Relaxed point defects in Ta2Ge (Pnma)

Each is one defect in a periodic cell, named by the atoms that it adds and removes. Nearby atoms may have rearranged, and its site needn't be the most stable one. Unless it was free, the lattice is the bulk crystal's, which may come from another functional.

One interstitial Ni atom (Ge24NiTa48), relaxed in LDA with the lattice free:
73
Lattice="6.7024 0 8.4115 6.7507 0 -8.4506 -6.7265 10.427 0.0196" pbc="T T T"
Ta 2.454 6.061 -7.927
Ge 5.067 2.638 -7.238
Ta 7.027 0.904 -7.102
Ta 3.717 7.729 -5.9
Ta 3.674 4.353 -5.66
Ge 1.554 9.555 -5.613
Ge 1.714 6.111 -5.406
Ta 5.831 2.595 -4.771
Ta -0.922 9.555 -4.739
Ni 3.402 9.555 -4.37
Ta 7.733 0.805 -3.68
Ta 7.672 4.333 -3.714
Ta 0.945 4.351 -3.694
Ta 1.006 7.879 -3.661
Ge 5.064 0.871 -3.052
Ge 5.029 4.358 -3.087
Ge 4.995 7.876 -3.074
Ge -1.663 7.813 -3.032
Ta 3.07 2.611 -2.82
Ta -3.658 9.555 -2.779
Ta 3.064 6.095 -2.74
Ta 2.98 9.555 -2.208
Ta -0.309 2.607 -1.468
Ta 6.395 2.642 -1.497
Ta -0.332 6.042 -1.478
Ta 6.417 6.076 -1.487
Ta -0.315 9.555 -1.429
Ge 1.672 0.885 -1.229
Ge 1.666 4.337 -1.212
Ge 8.392 4.347 -1.232
Ge 8.296 0.946 -1.098
Ge 1.569 7.738 -1.078
Ta 4.296 0.898 -0.595
Ta 4.299 4.363 -0.589
Ta -2.431 7.786 -0.575
Ta 11.034 0.908 -0.541
Ta 4.308 7.776 -0.521
Ta 2.43 2.623 0.504
Ta 9.16 2.656 0.543
Ta -4.292 9.555 0.463
Ta 2.433 6.028 0.562
Ta 2.428 9.555 0.587
Ge 5.11 2.655 1.106
Ge -1.617 6.029 1.126
Ge -1.64 9.555 1.096
Ge 5.043 6.046 1.193
Ge 5.048 9.555 1.189
Ta 7.003 7.78 1.329
Ta 7.038 0.877 1.427
Ta 0.329 4.323 1.445
Ta 7.056 4.361 1.426
Ta 0.311 7.806 1.447
Ta 3.693 0.955 2.531
Ta 10.408 0.886 2.763
Ta 3.65 4.331 2.771
Ta 3.682 7.797 2.782
Ge 1.69 2.572 3.025
Ge 8.411 2.606 3.015
Ge 1.685 6.078 3.035
Ge 1.729 9.555 3.043
Ta 5.765 2.585 3.635
Ta -0.877 9.555 3.575
Ta -0.962 6.099 3.655
Ta 5.807 6.089 3.66
Ta 7.631 0.864 4.716
Ta 0.904 7.82 4.736
Ge 5.005 4.326 5.344
Ge 4.971 0.808 5.357
Ta 3.045 6.073 5.611
Ta 3.039 2.589 5.692
Ta -0.33 9.555 7.02
Ge 1.648 7.798 7.203
Ta 4.274 4.321 7.842
